Relaxed structures from a DFT study of Co substituting for Si at the asymmetric 61.9° grain boundary (1 -5 5)/(-7 -1 1) (Σ17) in fluorite CoSi2

They can include metastable forms and reference structures, such as a clean host or a free molecule. Learned potentials proposed many of the starting structures, and made any amorphous part.

A form of the boundary (Co86Si148), relaxed in r2SCAN:
234
Lattice="7.5173 0 -0.002 1.8793 13.4211 0.0063 -3.7521 5.7559 28.8892" pbc="T T T"
Si 3.758 1.286 0.233
Si 7.517 1.284 0.234
Co 5.641 2.634 0.39
Co 1.879 2.65 0.366
Si 3.765 3.983 0.686
Si 7.513 3.99 0.679
Si 3.765 6.594 0.937
Si 7.512 6.598 0.936
Co 1.883 7.935 1.035
Co 5.637 7.951 1.024
Si 3.755 9.235 1.267
Si 7.524 9.23 1.288
Si 3.758 11.712 1.779
Si 7.519 11.713 1.789
Si 1.88 0.942 1.94
Co 1.881 13.006 1.886
Co 5.637 13.006 1.886
Si 5.639 0.958 2.002
Si 5.641 3.732 2.405
Si 1.88 3.806 2.372
Co 3.781 5.159 2.797
Co 7.498 5.161 2.795
Si 1.881 6.486 2.809
Si 5.639 6.51 2.805
Si 1.883 9.038 2.934
Si 5.636 9.056 2.916
Co 3.759 10.046 3.703
Co 7.519 10.042 3.702
Si 1.884 11.547 3.663
Si 5.635 11.556 3.663
Si 5.624 14.151 3.849
Co 1.879 2.094 3.879
Si 1.895 14.146 3.851
Co 5.64 2.016 4.043
Si 0.002 3.279 4.071
Si 3.759 3.279 4.072
Si 3.77 6.653 4.535
Si 7.508 6.654 4.534
Co 1.881 7.936 4.798
Co 5.636 7.984 4.789
Co 1.929 12.755 5.646
Co 5.588 12.767 5.647
Si 3.759 14.184 5.649
Si 1.879 3.451 5.748
Co -0.047 4.764 5.713
Co 3.807 4.763 5.713
Co 1.881 10.321 5.696
Co 5.636 10.348 5.686
Si 5.638 3.408 5.751
Si 7.519 14.007 5.789
Si 7.522 8.95 5.977
Si 3.754 8.955 5.986
Si 1.88 6.005 6.084
Si 5.64 6.096 6.111
Si 7.516 11.545 6.43
Si 3.76 11.547 6.545
Co 1.877 8.159 7.27
Co 5.642 8.267 7.255
Si 2.069 14.105 7.394
Si 5.45 14.111 7.395
Co 1.879 2.201 7.574
Co 5.639 4.375 7.721
Si 0.458 4.092 7.862
Si 3.3 4.095 7.861
Co 1.855 11.842 7.956
Co 5.662 11.853 7.961
Co 7.519 13.684 8.378
Si 1.879 6.156 8.455
Si 5.638 6.437 8.498
Si 0.028 7.964 8.605
Si 3.732 7.969 8.602
Co -0.198 2.196 8.951
Co 3.96 2.201 8.951
Si 1.879 9.755 8.983
Si 5.637 9.775 9.006
Si 7.52 11.503 9.324
Si 3.756 11.576 9.294
Co -0.054 5.726 9.561
Co 3.812 5.728 9.56
Si 1.925 13.369 9.776
Si 5.592 13.374 9.776
Si 3.759 15.319 10.063
Co 0.005 9.452 10.31
Co 3.753 9.484 10.287
Si 7.519 15.328 10.327
Si -0.02 3.699 10.651
Si 3.778 3.701 10.651
Si 1.88 5.516 10.923
Si 5.636 5.515 10.993
Co 7.518 13.128 10.976
Co 3.759 13.158 11.019
Si 3.77 7.375 11.248
Si -0.012 7.358 11.257
Si 1.885 9.214 11.607
Si 5.631 9.218 11.606
Co 1.88 3.42 11.851
Co 5.638 3.451 11.996
Si 0 11.039 11.99
Si 3.757 11.056 11.983
Si 5.638 12.869 12.348
Si 1.879 12.864 12.351
Co 1.881 7.107 12.542
Co 5.636 7.136 12.592
Si 3.759 14.71 12.719
Si 7.517 14.689 12.754
Si 0.035 3.153 13.189
Si 3.724 3.154 13.191
Co 1.881 10.776 13.3
Co 5.636 10.785 13.299
Si 1.88 5.01 13.534
Si 5.636 5.063 13.58
Si 0.012 6.86 13.886
Si 3.745 6.862 13.888
Co 1.89 14.426 14.031
Co 5.628 14.426 14.034
Si 1.88 8.676 14.262
Si 5.636 8.695 14.277
Si 0.008 10.482 14.616
Si 3.765 10.501 14.631
Co 0.017 4.751 14.86
Co 3.754 4.751 14.863
Si 1.9 12.315 15.006
Si 5.633 12.317 15.008
Si 0.009 14.114 15.314
Si 3.765 14.167 15.359
Co 0.009 8.392 15.595
Co 3.763 8.401 15.594
Si 1.92 16.023 15.703
Si 5.61 16.024 15.704
Si -1.873 4.488 16.14
Si 1.885 4.467 16.174
Co 0.009 12.041 16.301
Co 3.764 12.07 16.351
Si 0.007 6.308 16.545
Si 3.765 6.313 16.543
Si 1.887 8.121 16.911
Si 5.644 8.138 16.904
Co 0.007 15.726 16.898
Co 3.765 15.757 17.042
Si 0.013 9.959 17.288
Si 3.76 9.963 17.287
Si 1.875 11.802 17.646
Si 5.656 11.819 17.636
Co -1.873 6.049 17.918
Co 1.886 6.019 17.874
Si 0.008 13.662 17.9
Si 3.764 13.661 17.97
Si 1.866 15.476 18.242
Si 5.665 15.478 18.243
Si -1.874 3.849 18.567
Co 1.891 9.693 18.606
Co 5.64 9.725 18.584
Si 1.885 3.858 18.83
Si 0.052 5.803 19.117
Si 3.72 5.808 19.117
Co 1.832 13.449 19.333
Co 5.698 13.451 19.332
Si 1.889 7.601 19.599
Si -1.876 7.674 19.569
Si 0.008 9.402 19.888
Si 3.765 9.422 19.91
Co 1.684 16.976 19.943
Co 5.842 16.981 19.942
Si 1.913 11.208 20.291
Si 5.616 11.213 20.288
Si 0.007 12.74 20.396
Si 3.766 13.021 20.439
Co -1.875 5.493 20.515
Co -0.017 7.324 20.933
Co 3.789 7.335 20.937
Si 2.345 15.083 21.032
Si 5.187 15.085 21.031
Co 0.006 14.802 21.173
Co 3.766 16.976 21.319
Si 0.194 5.066 21.499
Si 3.575 5.072 21.499
Co 0.003 10.91 21.638
Co 3.767 11.018 21.624
Si 1.884 7.63 22.349
Si -1.872 7.632 22.464
Si 0.005 13.081 22.782
Si 3.764 13.172 22.81
Si -1.878 10.227 22.917
Si 1.89 10.222 22.908
Si -1.874 5.17 23.104
Si 3.765 15.726 23.145
Si 0.006 15.769 23.142
Si 1.886 4.993 23.244
Co 0.056 6.41 23.247
Co 3.715 6.422 23.247
Co 0.009 8.829 23.208
Co 3.764 8.856 23.198
Co 1.837 14.414 23.18
Co 5.692 14.413 23.18
Co 0.008 11.193 24.104
Co 3.763 11.241 24.096
Si -1.863 12.523 24.36
Si 1.874 12.524 24.358
Si 1.886 15.898 24.822
Si 5.642 15.898 24.823
Co 0.005 17.161 24.85
Si 0.02 5.026 25.044
Si 3.75 5.031 25.043
Co 3.765 17.083 25.014
Si 0.01 7.621 25.23
Si 3.761 7.63 25.23
Co -1.874 9.135 25.192
Co 1.886 9.131 25.191
Si 0.009 10.121 25.977
Si 3.761 10.139 25.959
Si 0.006 12.667 26.089
Si 3.764 12.691 26.085
Co -1.853 14.016 26.098
Co 1.863 14.018 26.097
Si 0.003 15.445 26.488
Si 3.765 15.371 26.522
Si 0.005 18.219 26.892
Co 0.007 6.171 27.007
Co 3.764 6.171 27.007
Si 3.764 18.235 26.954
Si -1.874 7.464 27.104
Si 1.887 7.465 27.115
Si -1.879 9.947 27.606
Si 1.889 9.942 27.627
Co 0.008 11.226 27.87
Co 3.762 11.242 27.859
Si -1.868 12.579 27.958
Si 1.879 12.583 27.956
Si -1.869 15.187 28.215
Si 1.879 15.194 28.207
Co 0.004 16.543 28.504
Co 3.766 16.527 28.527
Si -1.873 17.893 28.66
Si 1.886 17.891 28.66
